Relaxed surfaces of TcTi2O6 (C2/m)

Miller indices refer to the conventional cell with roughly a = 10.3 Å, b = 3.8 Å, c = 11.5 Å, beta = 111.7°. A slab's termination, or an adsorbate's site, needn't be the most stable one. Unless it was free, the lattice is the bulk crystal's, which may come from another functional.

A (001) slab (24 O, 4 Tc and 8 Ti atoms), relaxed in r2SCAN:
36
Lattice="5.4809 0 0 -2.6985 7.2036 0 0 0 24.2533" pbc="T T F"
O 3.447 3.346 7.371
O 2.098 6.948 7.371
O 0.53 2.254 8.142
O -0.819 5.855 8.142
Ti 0.729 0.275 8.315
Ti -0.62 3.877 8.314
O 2.652 0.995 8.799
O 1.302 4.597 8.799
Tc 2.274 2.907 8.895
Tc 0.925 6.509 8.895
O 3.978 3.546 9.856
O 2.629 7.148 9.856
O 1.792 2.725 10.926
O 0.442 6.327 10.926
Ti 3.471 3.355 11.831
Ti 2.121 6.956 11.831
O 4.492 1.684 11.854
O 3.143 5.286 11.854
O 1.089 0.409 12.4
Ti 0.762 2.34 12.423
O -0.26 4.011 12.4
Ti -0.587 5.942 12.423
O 2.441 2.97 13.327
O 1.092 6.572 13.327
O 0.254 2.149 14.398
O -1.095 5.751 14.397
Tc 1.958 2.788 15.358
Tc 0.609 6.39 15.358
O 2.93 1.098 15.454
O 1.581 4.7 15.454
Ti -0.629 1.818 15.939
Ti -1.978 5.42 15.939
O 3.702 3.441 16.112
O 2.353 7.043 16.112
O 0.785 2.349 16.882
O -0.564 5.951 16.882

A (110) slab (48 O, 8 Tc and 16 Ti atoms), relaxed in r2SCAN:
72
Lattice="5.4809 0 0 -1.4499 10.7794 0 0 0 27.7995" pbc="T T F"
O 2.018 2.348 7.367
O -0.862 9.526 7.376
O 3.343 5.915 7.462
O 4.622 3.409 8.116
O 1.823 10.626 8.105
O 0.465 6.94 8.166
Tc 0.782 8.915 8.24
Ti 3.45 1.803 8.293
Ti -0.667 5.361 8.343
O -0.133 1.055 8.781
O 1.237 4.697 8.841
O 2.553 8.246 8.788
Ti 3.58 9.976 8.756
Tc 0.862 2.749 8.914
Ti 2.223 6.296 8.888
O 2.594 2.123 9.834
O 3.913 5.676 9.849
O -0.243 9.306 9.761
O 0.434 2.903 10.909
O 1.806 6.51 10.925
O 3.083 10.106 10.88
Tc -0.671 9.459 11.694
O 1.791 0.392 11.823
Ti 2.061 2.296 11.825
Ti 3.414 5.907 11.792
O 4.454 7.508 11.839
O 3.1 3.969 11.868
O 3.846 1.601 12.42
O -0.248 5.256 12.422
O 1.077 8.801 12.394
Ti 2.108 10.49 12.414
Tc 4.852 3.31 12.547
Ti 0.756 6.865 12.493
O 2.416 6.256 13.34
O 3.781 9.845 13.311
O 1.104 2.666 13.364
O 1.661 10.634 14.435
O 4.465 3.455 14.488
O 0.35 7.044 14.459
Ti 2.01 6.435 15.306
Tc 3.394 9.989 15.252
O 0.369 0.919 15.379
Ti 0.658 2.809 15.386
O 1.689 4.498 15.405
O 3.014 8.044 15.377
O -0.335 9.331 15.932
Ti 2.155 0.224 15.974
O 2.425 2.129 15.976
O 3.793 5.791 15.96
Ti -0.649 7.393 16.008
Tc 3.437 3.84 16.106
O -0.317 3.194 16.92
O 0.96 6.79 16.874
O 2.332 10.396 16.89
O 1.621 0.397 17.965
O 3.008 3.994 18.039
O 4.333 7.623 17.95
Ti 0.542 7.003 18.911
Tc 1.903 10.55 18.886
O 4.349 1.466 19.018
Ti 4.666 3.324 19.043
O 0.213 5.054 19.011
O 1.529 8.602 18.959
Ti 0.765 0.718 19.507
Ti 3.433 7.938 19.457
Tc 1.983 4.384 19.56
O 2.301 6.36 19.634
O 0.943 2.674 19.694
O 3.624 9.89 19.683
O -0.578 7.385 20.338
O 2.197 0.172 20.432
O 3.628 3.774 20.424
